Relaxed structures from a DFT study of Ag at the coincidence interface of Cu(111) with N-terminated WC-type TaN(0001)

They can include metastable forms and reference structures, such as a clean host or a free molecule. Learned potentials proposed many of the starting structures, and made any amorphous part.

A slab (AgCu84N36Ta27), relaxed in r2SCAN with the first 30 atoms held:
148
Lattice="7.5849 4.3791 0 -7.5849 4.3791 0 0 0 35.15" pbc="T T F"
Ta 0.838 1.462 13.418
Ta -1.683 2.925 13.418
Ta 3.374 2.925 13.418
Ta -4.218 4.389 13.418
Ta 0.839 4.39 13.418
Ta 5.895 4.39 13.418
Ta -1.69 5.841 13.418
Ta 3.366 5.841 13.418
Ta 0.846 7.304 13.418
N -3.373 2.926 14.565
N 1.684 2.925 14.565
N -0.845 7.305 14.565
N -0.845 1.466 14.683
N -5.901 4.385 14.675
N -0.845 4.385 14.675
N 4.212 4.385 14.675
N -3.373 5.845 14.683
N 1.684 5.845 14.683
Cu 0.448 0.782 16.236
Cu -0.899 2.927 16.236
Cu 4.157 2.927 16.236
Cu -4.612 5.067 16.236
Cu 0.445 5.067 16.236
Cu 5.502 5.067 16.236
Cu -2.08 5.161 16.236
Cu 2.977 5.161 16.236
Cu 1.629 7.306 16.236
Cu -3.373 2.926 16.441
Cu 1.684 2.925 16.441
Cu -0.845 7.305 16.441
N -0.844 1.464 6.495
N -3.372 2.924 6.496
N 1.685 2.924 6.496
N -5.9 4.383 6.496
N -0.844 4.383 6.495
N 4.213 4.383 6.495
N -3.372 5.843 6.496
N 1.685 5.843 6.495
N -0.844 7.303 6.496
Ta 0.84 1.467 7.539
Ta -1.688 2.927 7.539
Ta 3.369 2.927 7.539
Ta -4.216 4.386 7.539
Ta 0.84 4.386 7.539
Ta 5.897 4.386 7.539
Ta -1.688 5.846 7.539
Ta 3.369 5.846 7.539
Ta 0.84 7.306 7.539
N -0.845 1.466 9.103
N -3.373 2.926 9.104
N 1.683 2.926 9.104
N -5.902 4.386 9.103
N -0.845 4.386 9.103
N 4.212 4.386 9.103
N -3.373 5.845 9.103
N 1.683 5.846 9.103
N -0.845 7.305 9.104
Ta 0.841 1.466 10.509
Ta -1.688 2.926 10.509
Ta 3.369 2.926 10.509
Ta -4.216 4.385 10.509
Ta 0.841 4.385 10.509
Ta 5.897 4.385 10.509
Ta -1.687 5.845 10.509
Ta 3.369 5.845 10.509
Ta 0.84 7.305 10.509
N -0.845 1.466 11.931
N -3.373 2.926 11.925
N 1.684 2.926 11.925
N -5.901 4.385 11.931
N -0.845 4.385 11.931
N 4.212 4.385 11.93
N -3.373 5.845 11.932
N 1.684 5.845 11.931
N -0.845 7.305 11.925
Cu -5.903 4.387 18.299
Cu -0.845 4.387 18.299
Cu 4.211 4.386 18.299
Cu -2.104 2.176 18.366
Cu 0.397 2.202 18.366
Cu 2.952 2.177 18.366
Cu -3.359 4.403 18.366
Cu 1.698 4.403 18.364
Cu 6.755 4.403 18.364
Cu -2.13 6.581 18.366
Cu 0.425 6.557 18.367
Cu 2.927 6.581 18.366
Cu -0.848 1.468 20.436
Cu 1.677 1.463 20.414
Cu -4.644 3.663 20.41
Cu -2.102 3.659 20.41
Cu 0.414 3.665 20.412
Cu 2.952 3.659 20.412
Cu 5.472 3.663 20.412
Cu -3.375 5.849 20.434
Cu -0.847 5.842 20.414
Cu 1.683 5.848 20.435
Cu 4.207 5.837 20.414
Cu 0.425 8.04 20.412
Cu 0.415 0.741 22.491
Cu -3.373 2.927 22.468
Cu -0.844 2.932 22.486
Cu 1.68 2.933 22.479
Cu 4.212 2.933 22.486
Cu -4.642 5.12 22.481
Cu -2.106 5.12 22.481
Cu 0.421 5.12 22.491
Cu 2.947 5.115 22.491
Cu 5.474 5.114 22.491
Cu -0.842 7.312 22.479
Cu 1.682 7.311 22.486
Cu -2.111 2.199 24.542
Cu 2.943 2.202 24.543
Cu -5.905 4.393 24.546
Cu -3.374 4.39 24.53
Cu -0.843 4.393 24.546
Cu -2.106 6.582 24.543
Cu 2.949 6.578 24.543
Cu 0.417 2.204 24.56
Cu 1.683 4.39 24.566
Cu 4.211 4.387 24.562
Cu 6.739 4.39 24.566
Cu 0.421 6.582 24.561
Cu -0.851 1.479 26.622
Cu 1.685 1.472 26.612
Cu -4.634 3.664 26.59
Cu -2.111 3.664 26.591
Cu 0.412 3.666 26.624
Cu 2.95 3.653 26.623
Cu 5.475 3.653 26.623
Cu -3.372 5.849 26.59
Cu -0.845 5.851 26.613
Cu 1.692 5.858 26.623
Cu 4.213 5.852 26.612
Cu 0.429 8.045 26.624
Cu -3.374 2.903 28.637
Cu -4.662 5.135 28.639
Cu -2.086 5.135 28.64
Cu 0.409 0.748 28.66
Cu -0.857 2.938 28.676
Cu 1.673 2.937 28.66
Cu 4.211 2.919 28.676
Cu 0.428 5.127 28.66
Cu 2.948 5.11 28.66
Cu 5.474 5.11 28.659
Cu -0.835 7.316 28.66
Cu 1.694 7.318 28.677
Ag -3.375 4.386 30.707

A slab (AgCu84N36Ta27), relaxed in r2SCAN with the first 30 atoms held:
148
Lattice="7.5849 4.3791 0 -7.5849 4.3791 0 0 0 35.15" pbc="T T F"
Ta 0.838 1.462 13.418
Ta -1.683 2.925 13.418
Ta 3.374 2.925 13.418
Ta -4.218 4.389 13.418
Ta 0.839 4.39 13.418
Ta 5.895 4.39 13.418
Ta -1.69 5.841 13.418
Ta 3.366 5.841 13.418
Ta 0.846 7.304 13.418
N -3.373 2.926 14.565
N 1.684 2.925 14.565
N -0.845 7.305 14.565
N -0.845 1.466 14.683
N -5.901 4.385 14.675
N -0.845 4.385 14.675
N 4.212 4.385 14.675
N -3.373 5.845 14.683
N 1.684 5.845 14.683
Cu 0.448 0.782 16.236
Cu -0.899 2.927 16.236
Cu 4.157 2.927 16.236
Cu -4.612 5.067 16.236
Cu 0.445 5.067 16.236
Cu 5.502 5.067 16.236
Cu -2.08 5.161 16.236
Cu 2.977 5.161 16.236
Cu 1.629 7.306 16.236
Cu -3.373 2.926 16.441
Cu 1.684 2.925 16.441
Cu -0.845 7.305 16.441
N -0.844 1.464 6.496
N -3.372 2.924 6.496
N 1.685 2.924 6.496
N -5.9 4.383 6.496
N -0.844 4.383 6.496
N 4.213 4.383 6.496
N -3.372 5.843 6.496
N 1.685 5.843 6.496
N -0.844 7.303 6.496
Ta 0.84 1.467 7.539
Ta -1.688 2.926 7.539
Ta 3.369 2.927 7.54
Ta -4.216 4.386 7.539
Ta 0.84 4.386 7.539
Ta 5.897 4.386 7.539
Ta -1.688 5.846 7.539
Ta 3.369 5.846 7.539
Ta 0.84 7.306 7.539
N -0.845 1.466 9.104
N -3.373 2.926 9.104
N 1.683 2.926 9.104
N -5.902 4.386 9.104
N -0.845 4.386 9.104
N 4.212 4.386 9.104
N -3.373 5.845 9.104
N 1.683 5.845 9.104
N -0.845 7.305 9.104
Ta 0.841 1.466 10.51
Ta -1.688 2.926 10.51
Ta 3.369 2.925 10.51
Ta -4.216 4.385 10.51
Ta 0.841 4.385 10.51
Ta 5.898 4.385 10.509
Ta -1.687 5.845 10.51
Ta 3.369 5.845 10.51
Ta 0.84 7.305 10.51
N -0.845 1.466 11.932
N -3.373 2.926 11.925
N 1.684 2.926 11.925
N -5.901 4.385 11.931
N -0.845 4.385 11.931
N 4.212 4.385 11.931
N -3.373 5.845 11.932
N 1.684 5.845 11.931
N -0.845 7.305 11.925
Cu -5.902 4.385 18.297
Cu -0.845 4.385 18.299
Cu 4.211 4.383 18.297
Cu -2.104 2.174 18.367
Cu 0.398 2.2 18.365
Cu 2.952 2.175 18.366
Cu -3.359 4.401 18.367
Cu 1.698 4.402 18.365
Cu 6.754 4.4 18.365
Cu -2.131 6.579 18.365
Cu 0.426 6.553 18.365
Cu 2.926 6.579 18.365
Cu -0.846 1.463 20.435
Cu 1.678 1.458 20.412
Cu -4.644 3.66 20.411
Cu -2.103 3.655 20.411
Cu 0.416 3.66 20.412
Cu 2.954 3.655 20.411
Cu 5.471 3.657 20.412
Cu -3.376 5.846 20.435
Cu -0.848 5.838 20.412
Cu 1.684 5.845 20.436
Cu 4.207 5.834 20.411
Cu 0.425 8.035 20.411
Cu 0.42 0.733 22.491
Cu -3.374 2.923 22.469
Cu -0.843 2.926 22.482
Cu 1.685 2.925 22.478
Cu 4.21 2.927 22.49
Cu -4.643 5.116 22.484
Cu -2.108 5.115 22.483
Cu 0.421 5.115 22.484
Cu 2.948 5.112 22.49
Cu 5.474 5.109 22.484
Cu -0.843 7.304 22.478
Cu 1.683 7.307 22.49
Cu -2.11 2.191 24.535
Cu -3.377 4.385 24.535
Cu -0.843 4.386 24.538
Cu 0.42 2.195 24.55
Cu 2.945 2.194 24.555
Cu -5.902 4.386 24.558
Cu 1.683 4.385 24.556
Cu 4.213 4.383 24.558
Cu 6.738 4.382 24.555
Cu -2.108 6.575 24.55
Cu 0.419 6.573 24.556
Cu 2.947 6.574 24.551
Cu -0.848 1.469 26.61
Cu 1.685 1.465 26.622
Cu -4.633 3.657 26.611
Cu -2.109 3.655 26.578
Cu 0.416 3.657 26.612
Cu 2.948 3.655 26.612
Cu 5.477 3.657 26.622
Cu -3.372 5.841 26.61
Cu -0.845 5.84 26.612
Cu 1.682 5.844 26.622
Cu 4.216 5.848 26.611
Cu 0.42 8.034 26.612
Cu -3.395 2.913 28.643
Cu -0.827 2.913 28.642
Cu -2.111 5.138 28.643
Cu 0.422 0.73 28.655
Cu 1.688 2.923 28.656
Cu 4.208 2.931 28.656
Cu -4.634 5.111 28.675
Cu 0.411 5.111 28.677
Cu 2.94 5.109 28.656
Cu 5.474 5.12 28.675
Cu -0.845 7.311 28.656
Cu 1.674 7.302 28.656
Ag -2.11 3.657 30.719

A slab (AgCu84N36Ta27), relaxed in r2SCAN with the first 30 atoms held:
148
Lattice="7.5849 4.3791 0 -7.5849 4.3791 0 0 0 35.15" pbc="T T F"
Ta 0.838 1.462 13.418
Ta -1.683 2.925 13.418
Ta 3.374 2.925 13.418
Ta -4.218 4.389 13.418
Ta 0.839 4.39 13.418
Ta 5.895 4.39 13.418
Ta -1.69 5.841 13.418
Ta 3.366 5.841 13.418
Ta 0.846 7.304 13.418
N -3.373 2.926 14.565
N 1.684 2.925 14.565
N -0.845 7.305 14.565
N -0.845 1.466 14.683
N -5.901 4.385 14.675
N -0.845 4.385 14.675
N 4.212 4.385 14.675
N -3.373 5.845 14.683
N 1.684 5.845 14.683
Cu 0.448 0.782 16.236
Cu -0.899 2.927 16.236
Cu 4.157 2.927 16.236
Cu -4.612 5.067 16.236
Cu 0.445 5.067 16.236
Cu 5.502 5.067 16.236
Cu -2.08 5.161 16.236
Cu 2.977 5.161 16.236
Cu 1.629 7.306 16.236
Cu -3.373 2.926 16.441
Cu 1.684 2.925 16.441
Cu -0.845 7.305 16.441
Ag -0.002 0.006 4.812
N -0.835 1.448 6.464
N -3.373 2.916 6.484
N 1.68 2.911 6.494
N -5.913 4.381 6.464
N -0.836 4.381 6.483
N 4.226 4.381 6.494
N -3.373 5.845 6.484
N 1.68 5.852 6.492
N -0.835 7.312 6.465
Ta -1.689 2.928 7.537
Ta 3.367 2.928 7.533
Ta -4.215 4.387 7.535
Ta 0.843 4.386 7.531
Ta -1.689 5.844 7.535
Ta 3.367 5.844 7.531
Ta 0.843 1.472 7.582
Ta 5.89 4.386 7.582
Ta 0.843 7.3 7.58
N -0.847 1.469 9.096
N -3.372 2.93 9.104
N 1.681 2.924 9.109
N -5.9 4.386 9.096
N -0.849 4.386 9.104
N 4.214 4.386 9.109
N -3.372 5.843 9.105
N 1.681 5.849 9.108
N -0.847 7.304 9.096
Ta 0.841 1.467 10.513
Ta -1.689 2.927 10.506
Ta 3.369 2.925 10.509
Ta -4.215 4.386 10.506
Ta 0.84 4.386 10.508
Ta 5.897 4.386 10.513
Ta -1.688 5.844 10.506
Ta 3.369 5.846 10.508
Ta 0.84 7.305 10.512
N -0.846 1.467 11.932
N -3.373 2.926 11.923
N 1.684 2.927 11.925
N -5.9 4.385 11.931
N -0.845 4.386 11.928
N 4.211 4.386 11.93
N -3.373 5.845 11.93
N 1.684 5.844 11.931
N -0.845 7.304 11.925
Cu -5.902 4.384 18.298
Cu -0.846 4.384 18.298
Cu 4.211 4.384 18.298
Cu -2.104 2.175 18.366
Cu 0.397 2.2 18.365
Cu 2.953 2.175 18.366
Cu -3.359 4.401 18.365
Cu 1.698 4.401 18.365
Cu 6.754 4.401 18.365
Cu -2.131 6.579 18.365
Cu 0.425 6.554 18.366
Cu 2.926 6.579 18.365
Cu -0.846 1.466 20.435
Cu 1.679 1.457 20.411
Cu -4.643 3.66 20.411
Cu -2.103 3.656 20.411
Cu 0.414 3.66 20.411
Cu 2.954 3.656 20.411
Cu 5.47 3.66 20.411
Cu -3.375 5.845 20.435
Cu -0.849 5.837 20.411
Cu 1.682 5.845 20.435
Cu 4.208 5.837 20.411
Cu 0.425 8.035 20.411
Cu 0.42 0.735 22.487
Cu -3.373 2.925 22.474
Cu -0.845 2.927 22.486
Cu 1.684 2.925 22.474
Cu 4.212 2.927 22.486
Cu -4.639 5.114 22.486
Cu -2.108 5.114 22.486
Cu 0.417 5.114 22.486
Cu 2.948 5.114 22.486
Cu 5.474 5.114 22.487
Cu -0.845 7.304 22.474
Cu 1.684 7.306 22.486
Cu -2.11 2.195 24.548
Cu 0.42 2.196 24.549
Cu 2.947 2.196 24.548
Cu -3.373 4.384 24.548
Cu 1.684 4.384 24.548
Cu 6.74 4.384 24.549
Cu -2.108 6.575 24.549
Cu 0.419 6.575 24.549
Cu 2.949 6.575 24.548
Cu -5.902 4.385 24.551
Cu -0.845 4.385 24.551
Cu 4.212 4.385 24.551
Cu -0.843 1.466 26.608
Cu 1.685 1.466 26.609
Cu -4.635 3.656 26.609
Cu -2.107 3.656 26.609
Cu 0.421 3.656 26.609
Cu 2.95 3.656 26.609
Cu 5.478 3.656 26.609
Cu -3.371 5.846 26.608
Cu -0.843 5.845 26.609
Cu 1.686 5.846 26.608
Cu 4.214 5.845 26.609
Cu 0.421 8.035 26.609
Cu 0.42 0.735 28.65
Cu -3.372 2.925 28.65
Cu -0.844 2.925 28.65
Cu 1.685 2.925 28.65
Cu 4.213 2.925 28.65
Cu -4.637 5.114 28.65
Cu -2.108 5.115 28.65
Cu 0.42 5.115 28.65
Cu 2.948 5.114 28.65
Cu 5.477 5.114 28.65
Cu -0.844 7.304 28.65
Cu 1.684 7.304 28.65

A slab (AgCu83N36Ta27), relaxed in r2SCAN with the first 30 atoms held:
147
Lattice="7.5849 4.3791 0 -7.5849 4.3791 0 0 0 35.15" pbc="T T F"
Ta 0.838 1.462 13.418
Ta -1.683 2.925 13.418
Ta 3.374 2.925 13.418
Ta -4.218 4.389 13.418
Ta 0.839 4.39 13.418
Ta 5.895 4.39 13.418
Ta -1.69 5.841 13.418
Ta 3.366 5.841 13.418
Ta 0.846 7.304 13.418
N -3.373 2.926 14.565
N 1.684 2.925 14.565
N -0.845 7.305 14.565
N -0.845 1.466 14.683
N -5.901 4.385 14.675
N -0.845 4.385 14.675
N 4.212 4.385 14.675
N -3.373 5.845 14.683
N 1.684 5.845 14.683
Cu 0.448 0.782 16.236
Cu -0.899 2.927 16.236
Cu 4.157 2.927 16.236
Cu -4.612 5.067 16.236
Cu 0.445 5.067 16.236
Cu 5.502 5.067 16.236
Cu -2.08 5.161 16.236
Cu 2.977 5.161 16.236
Cu 1.629 7.306 16.236
Cu -3.373 2.926 16.441
Cu 1.684 2.925 16.441
Cu -0.845 7.305 16.441
N -0.844 1.464 6.496
N -3.372 2.924 6.496
N 1.685 2.924 6.496
N -5.9 4.383 6.496
N -0.844 4.383 6.496
N 4.213 4.383 6.496
N -3.372 5.843 6.496
N 1.685 5.843 6.496
N -0.844 7.303 6.496
Ta 0.84 1.467 7.539
Ta -1.688 2.927 7.539
Ta 3.369 2.927 7.539
Ta -4.216 4.386 7.539
Ta 0.84 4.386 7.539
Ta 5.897 4.386 7.539
Ta -1.688 5.846 7.539
Ta 3.369 5.846 7.539
Ta 0.84 7.306 7.539
N -0.845 1.466 9.103
N -3.373 2.926 9.104
N 1.683 2.926 9.104
N -5.902 4.386 9.104
N -0.845 4.386 9.104
N 4.212 4.386 9.104
N -3.373 5.845 9.103
N 1.683 5.845 9.103
N -0.845 7.305 9.104
Ta 0.841 1.466 10.51
Ta -1.688 2.926 10.51
Ta 3.369 2.926 10.51
Ta -4.216 4.385 10.509
Ta 0.841 4.385 10.509
Ta 5.897 4.385 10.509
Ta -1.687 5.845 10.51
Ta 3.369 5.845 10.509
Ta 0.841 7.305 10.51
N -0.845 1.466 11.931
N -3.373 2.926 11.925
N 1.684 2.926 11.925
N -5.901 4.385 11.931
N -0.845 4.385 11.931
N 4.212 4.385 11.93
N -3.373 5.845 11.931
N 1.684 5.845 11.931
N -0.845 7.305 11.925
Cu -5.906 4.385 18.298
Cu -0.849 4.384 18.298
Cu 4.208 4.385 18.298
Cu -2.107 2.175 18.365
Cu 0.394 2.201 18.364
Cu 2.951 2.176 18.368
Cu -3.363 4.402 18.367
Cu 1.695 4.402 18.366
Cu 6.751 4.401 18.364
Cu -2.134 6.579 18.366
Cu 0.422 6.554 18.367
Cu 2.922 6.58 18.366
Cu -0.853 1.467 20.431
Cu 1.673 1.46 20.41
Cu -4.653 3.663 20.412
Cu -2.111 3.657 20.41
Cu 0.408 3.662 20.41
Cu 2.95 3.659 20.413
Cu 5.464 3.66 20.41
Cu -3.381 5.846 20.441
Cu -0.856 5.834 20.413
Cu 1.675 5.846 20.441
Cu 4.2 5.839 20.41
Cu 0.418 8.035 20.41
Cu 0.411 0.737 22.48
Cu -3.391 2.933 22.467
Cu -0.854 2.931 22.48
Cu 1.683 2.933 22.467
Cu 4.207 2.931 22.494
Cu -4.652 5.119 22.494
Cu -2.119 5.112 22.494
Cu 0.409 5.112 22.494
Cu 2.942 5.12 22.494
Cu 5.464 5.116 22.48
Cu -0.854 7.296 22.468
Cu 1.67 7.31 22.494
Cu -2.149 2.215 24.516
Cu 0.437 2.216 24.516
Cu 6.728 4.356 24.516
Cu 2.944 2.205 24.556
Cu -5.92 4.393 24.566
Cu -3.393 4.392 24.557
Cu -0.856 4.381 24.566
Cu 1.681 4.392 24.556
Cu 4.207 4.393 24.567
Cu -2.119 6.569 24.557
Cu 0.406 6.569 24.556
Cu 2.929 6.585 24.556
Cu 1.726 1.468 26.636
Cu 5.435 3.615 26.636
Cu -4.646 3.659 26.629
Cu -2.145 3.708 26.636
Cu 0.433 3.709 26.636
Cu 2.933 3.659 26.629
Cu 4.147 5.847 26.636
Cu -3.385 5.85 26.629
Cu -0.856 5.853 26.629
Cu 1.672 5.85 26.629
Cu 0.437 7.994 26.636
Ag -0.856 1.471 26.651
Cu -3.378 2.925 28.68
Cu 1.66 2.925 28.68
Cu 4.184 2.925 28.687
Cu -4.641 5.112 28.687
Cu -2.122 5.134 28.687
Cu 0.403 5.134 28.687
Cu 2.922 5.112 28.687
Cu -0.859 7.32 28.68
Cu 1.682 7.304 28.687
Cu 0.442 0.719 28.766
Cu -0.86 2.974 28.765
Cu 5.424 5.098 28.765

A slab (AgCu84N36Ta27), relaxed in r2SCAN with the first 30 atoms held:
148
Lattice="7.5849 4.3791 0 -7.5849 4.3791 0 0 0 35.15" pbc="T T F"
Ta 0.838 1.462 13.418
Ta -1.683 2.925 13.418
Ta 3.374 2.925 13.418
Ta -4.218 4.389 13.418
Ta 0.839 4.39 13.418
Ta 5.895 4.39 13.418
Ta -1.69 5.841 13.418
Ta 3.366 5.841 13.418
Ta 0.846 7.304 13.418
N -3.373 2.926 14.565
N 1.684 2.925 14.565
N -0.845 7.305 14.565
N -0.845 1.466 14.683
N -5.901 4.385 14.675
N -0.845 4.385 14.675
N 4.212 4.385 14.675
N -3.373 5.845 14.683
N 1.684 5.845 14.683
Cu 0.448 0.782 16.236
Cu -0.899 2.927 16.236
Cu 4.157 2.927 16.236
Cu -4.612 5.067 16.236
Cu 0.445 5.067 16.236
Cu 5.502 5.067 16.236
Cu -2.08 5.161 16.236
Cu 2.977 5.161 16.236
Cu 1.629 7.306 16.236
Cu -3.373 2.926 16.441
Cu 1.684 2.925 16.441
Cu -0.845 7.305 16.441
Ag -1.684 2.921 2.997
Ta -1.687 2.924 5.626
N -0.82 1.422 6.372
N -3.422 2.926 6.372
N -0.821 4.427 6.372
N 1.65 2.925 6.52
N 4.228 4.414 6.52
N -3.356 5.814 6.519
N -5.872 4.436 6.566
N 1.714 5.791 6.567
N -0.905 7.304 6.567
Ta 3.369 2.924 7.487
Ta 0.783 1.451 7.593
Ta -4.199 4.328 7.593
Ta 0.782 4.398 7.593
Ta 5.939 4.429 7.593
Ta -1.647 5.801 7.593
Ta 3.387 5.902 7.592
Ta 0.841 7.304 7.591
N -0.791 1.374 9.132
N -3.48 2.926 9.131
N 1.678 2.926 9.097
N -5.905 4.38 9.133
N 4.214 4.39 9.097
N -0.792 4.478 9.132
N -3.371 5.841 9.097
N 1.68 5.85 9.133
N -0.839 7.305 9.133
Ta -1.688 2.926 10.394
Ta 0.84 1.46 10.522
Ta 3.369 2.926 10.508
Ta -4.221 4.381 10.521
Ta 0.839 4.392 10.521
Ta 5.904 4.383 10.522
Ta -1.681 5.847 10.522
Ta 3.364 5.85 10.521
Ta 0.84 7.305 10.541
N -0.85 1.475 11.918
N -3.361 2.926 11.913
N 1.689 2.926 11.933
N -5.9 4.387 11.945
N -0.85 4.376 11.918
N 4.209 4.381 11.938
N -3.376 5.849 11.939
N 1.685 5.843 11.946
N -0.846 7.305 11.941
Cu -5.902 4.384 18.299
Cu -0.845 4.384 18.298
Cu 4.212 4.384 18.299
Cu -2.103 2.175 18.366
Cu 0.398 2.2 18.366
Cu 2.954 2.175 18.366
Cu -3.358 4.401 18.365
Cu 1.699 4.401 18.365
Cu 6.755 4.401 18.366
Cu -2.13 6.579 18.366
Cu 0.426 6.554 18.366
Cu 2.927 6.579 18.366
Cu -0.845 1.466 20.435
Cu 1.681 1.458 20.412
Cu -4.641 3.66 20.412
Cu -2.102 3.656 20.411
Cu 0.416 3.66 20.412
Cu 2.955 3.656 20.412
Cu 5.472 3.66 20.412
Cu -3.373 5.845 20.435
Cu -0.847 5.837 20.412
Cu 1.683 5.845 20.435
Cu 4.209 5.837 20.412
Cu 0.427 8.035 20.412
Cu 0.422 0.735 22.487
Cu -3.371 2.925 22.474
Cu -0.843 2.928 22.487
Cu 1.686 2.925 22.474
Cu 4.214 2.928 22.487
Cu -4.637 5.114 22.487
Cu -2.106 5.114 22.487
Cu 0.42 5.114 22.487
Cu 2.95 5.114 22.487
Cu 5.476 5.114 22.487
Cu -0.842 7.304 22.474
Cu 1.686 7.307 22.487
Cu -2.107 2.196 24.549
Cu 0.423 2.197 24.549
Cu 2.95 2.196 24.549
Cu -3.37 4.384 24.549
Cu 1.686 4.384 24.549
Cu 6.743 4.384 24.549
Cu -2.105 6.576 24.549
Cu 0.422 6.575 24.549
Cu 2.952 6.576 24.549
Cu -5.899 4.385 24.551
Cu -0.842 4.385 24.551
Cu 4.214 4.385 24.551
Cu -0.839 1.467 26.608
Cu 1.689 1.467 26.61
Cu -4.632 3.657 26.61
Cu -2.104 3.657 26.61
Cu 0.425 3.657 26.61
Cu 2.953 3.657 26.609
Cu 5.481 3.657 26.61
Cu -3.368 5.846 26.608
Cu -0.839 5.846 26.61
Cu 1.689 5.846 26.608
Cu 4.217 5.846 26.61
Cu 0.425 8.036 26.61
Cu 0.424 0.737 28.651
Cu -3.368 2.926 28.651
Cu -0.84 2.926 28.651
Cu 1.688 2.926 28.651
Cu 4.216 2.926 28.651
Cu -4.633 5.116 28.651
Cu -2.104 5.116 28.651
Cu 0.424 5.116 28.651
Cu 2.952 5.116 28.651
Cu 5.48 5.115 28.651
Cu -0.84 7.305 28.651
Cu 1.688 7.306 28.651

A slab (Cu84N36Ta27), relaxed in r2SCAN with the first 30 atoms held:
147
Lattice="7.5849 4.3791 0 -7.5849 4.3791 0 0 0 35.15" pbc="T T F"
Ta 0.838 1.462 13.418
Ta -1.683 2.925 13.418
Ta 3.374 2.925 13.418
Ta -4.218 4.389 13.418
Ta 0.839 4.39 13.418
Ta 5.895 4.39 13.418
Ta -1.69 5.841 13.418
Ta 3.366 5.841 13.418
Ta 0.846 7.304 13.418
N -3.373 2.926 14.565
N 1.684 2.925 14.565
N -0.845 7.305 14.565
N -0.845 1.466 14.683
N -5.901 4.385 14.675
N -0.845 4.385 14.675
N 4.212 4.385 14.675
N -3.373 5.845 14.683
N 1.684 5.845 14.683
Cu 0.448 0.782 16.236
Cu -0.899 2.927 16.236
Cu 4.157 2.927 16.236
Cu -4.612 5.067 16.236
Cu 0.445 5.067 16.236
Cu 5.502 5.067 16.236
Cu -2.08 5.161 16.236
Cu 2.977 5.161 16.236
Cu 1.629 7.306 16.236
Cu -3.373 2.926 16.441
Cu 1.684 2.925 16.441
Cu -0.845 7.305 16.441
Ta -1.687 2.925 5.662
N -0.824 1.43 6.344
N -3.414 2.926 6.343
N -0.825 4.42 6.345
N 1.622 2.926 6.524
N -5.887 4.41 6.541
N 4.243 4.439 6.524
N -3.341 5.791 6.524
N 1.699 5.819 6.54
N -0.873 7.304 6.541
Ta 3.369 2.925 7.531
Ta 0.812 1.449 7.599
Ta -4.216 4.352 7.599
Ta 0.812 4.403 7.599
Ta 5.927 4.402 7.599
Ta -1.658 5.828 7.6
Ta 3.369 5.879 7.598
Ta 0.841 7.305 7.571
N -0.792 1.375 9.122
N -3.478 2.926 9.121
N 1.689 2.926 9.111
N -5.898 4.392 9.13
N 4.21 4.381 9.111
N -0.792 4.477 9.122
N 1.688 5.838 9.13
N -3.376 5.85 9.111
N -0.852 7.305 9.13
Ta -1.688 2.926 10.391
Ta 0.838 1.461 10.521
Ta 3.369 2.926 10.52
Ta -4.219 4.38 10.521
Ta 0.838 4.39 10.521
Ta 5.903 4.386 10.521
Ta -1.682 5.845 10.521
Ta 3.367 5.85 10.52
Ta 0.841 7.305 10.534
N -0.851 1.477 11.919
N -3.359 2.925 11.913
N 1.685 2.926 11.937
N -5.901 4.385 11.943
N -0.851 4.374 11.918
N 4.211 4.384 11.942
N -3.374 5.846 11.943
N 1.684 5.845 11.944
N -0.844 7.305 11.938
Cu -5.902 4.385 18.298
Cu -0.845 4.385 18.298
Cu 4.212 4.384 18.298
Cu -2.103 2.175 18.366
Cu 0.398 2.2 18.365
Cu 2.954 2.175 18.366
Cu -3.358 4.401 18.365
Cu 1.699 4.401 18.365
Cu 6.755 4.401 18.365
Cu -2.13 6.579 18.366
Cu 0.426 6.554 18.366
Cu 2.927 6.579 18.365
Cu -0.845 1.466 20.435
Cu 1.681 1.458 20.411
Cu -4.641 3.66 20.411
Cu -2.102 3.656 20.411
Cu 0.415 3.66 20.411
Cu 2.955 3.656 20.411
Cu 5.472 3.66 20.411
Cu -3.373 5.845 20.435
Cu -0.847 5.837 20.411
Cu 1.683 5.845 20.435
Cu 4.209 5.837 20.411
Cu 0.427 8.036 20.411
Cu 0.422 0.736 22.486
Cu -3.371 2.926 22.474
Cu -0.843 2.929 22.486
Cu 1.686 2.926 22.474
Cu 4.214 2.928 22.486
Cu -4.637 5.115 22.486
Cu -2.106 5.115 22.486
Cu 0.42 5.115 22.486
Cu 2.95 5.115 22.486
Cu 5.476 5.115 22.486
Cu -0.843 7.305 22.473
Cu 1.686 7.308 22.486
Cu -2.107 2.198 24.548
Cu 0.423 2.198 24.548
Cu 2.95 2.198 24.548
Cu -3.371 4.386 24.548
Cu 1.686 4.386 24.548
Cu 6.743 4.386 24.548
Cu -2.105 6.577 24.548
Cu 0.421 6.577 24.548
Cu 2.951 6.577 24.548
Cu -5.899 4.387 24.551
Cu -0.843 4.387 24.551
Cu 4.214 4.387 24.551
Cu -0.84 1.469 26.608
Cu 1.688 1.469 26.609
Cu -4.632 3.659 26.609
Cu -2.104 3.659 26.609
Cu 0.424 3.659 26.609
Cu 2.952 3.659 26.609
Cu 5.481 3.659 26.609
Cu -3.368 5.848 26.608
Cu -0.84 5.848 26.609
Cu 1.688 5.848 26.608
Cu 4.216 5.848 26.609
Cu 0.424 8.038 26.609
Cu 0.423 0.739 28.65
Cu -3.369 2.928 28.65
Cu -0.841 2.929 28.65
Cu 1.687 2.928 28.65
Cu 4.215 2.929 28.65
Cu -4.634 5.118 28.65
Cu -2.105 5.118 28.65
Cu 0.423 5.118 28.65
Cu 2.951 5.118 28.65
Cu 5.479 5.118 28.65
Cu -0.841 7.308 28.65
Cu 1.687 7.308 28.65
